Relaxed surfaces of CaBi2O6 (P-31m)

Miller indices refer to the conventional cell with roughly a = 5.5 Å, c = 5.0 Å. A slab's termination, or an adsorbate's site, needn't be the most stable one. Unless it was free, the lattice is the bulk crystal's, which may come from another functional.

A (0001) slab with H added as an adsorbate (Bi8Ca4HO24), relaxed in r2SCAN with the first 25 atoms held:
37
Lattice="5.5336 0 0 0 9.5845 0 0 0 25.0226" pbc="T T F"
Ca 0.066 0 6.844
O 2.141 0 7.547
O 1.652 2.813 7.493
O 1.652 6.772 7.493
O 4.489 1.74 7.589
O 4.842 4.792 7.57
O 4.489 7.844 7.589
Bi 0.014 3.221 8.706
Bi 0.014 6.364 8.706
Bi 2.752 1.623 8.78
Bi 2.752 7.962 8.78
O 3.547 0 9.88
O 0.946 1.687 9.883
O 3.774 3.087 9.875
O 0.846 4.792 9.87
O 3.774 6.498 9.875
O 0.946 7.897 9.883
Ca 2.789 4.792 11.234
Ca 5.512 0 11.289
O 4.526 1.706 12.648
O 1.821 3.105 12.64
O 4.754 4.792 12.642
O 1.821 6.479 12.64
O 4.526 7.879 12.648
O 1.921 0 12.653
Bi 2.742 1.615 13.764
Bi 0.015 3.18 13.759
Bi 0.016 6.404 13.759
Bi 2.743 7.969 13.764
O 1.08 1.858 14.995
O 3.808 3.031 14.975
O 0.664 4.792 15.021
O 3.809 6.555 14.975
O 1.083 7.725 14.996
O 3.568 0.001 15.073
H 4.544 0.004 15.094
Ca 2.741 4.793 15.721

A (0001) slab with H added as an adsorbate (Bi8Ca4HO24), relaxed in HSE06+D4 with the first 25 atoms held:
37
Lattice="5.5336 0 0 0 9.5845 0 0 0 25.0226" pbc="T T F"
Ca 0.066 0 6.844
O 2.141 0 7.547
O 1.652 2.813 7.493
O 1.652 6.772 7.493
O 4.489 1.74 7.589
O 4.842 4.792 7.57
O 4.489 7.844 7.589
Bi 0.014 3.221 8.706
Bi 0.014 6.364 8.706
Bi 2.752 1.623 8.78
Bi 2.752 7.962 8.78
O 3.547 0 9.88
O 0.946 1.687 9.883
O 3.774 3.087 9.875
O 0.846 4.792 9.87
O 3.774 6.498 9.875
O 0.946 7.897 9.883
Ca 2.789 4.792 11.234
Ca 5.512 0 11.289
O 4.526 1.706 12.648
O 1.821 3.105 12.64
O 4.754 4.792 12.642
O 1.821 6.479 12.64
O 4.526 7.879 12.648
O 1.921 0 12.653
Bi 2.743 1.617 13.729
Bi 0.016 3.181 13.725
Bi 0.016 6.404 13.725
Bi 2.743 7.968 13.728
O 1.089 1.869 14.937
O 3.812 3.025 14.917
O 3.813 6.56 14.917
O 1.09 7.714 14.937
O 3.555 0 15.007
O 0.665 4.792 14.959
H 4.526 0.001 15.07
Ca 2.743 4.793 15.636
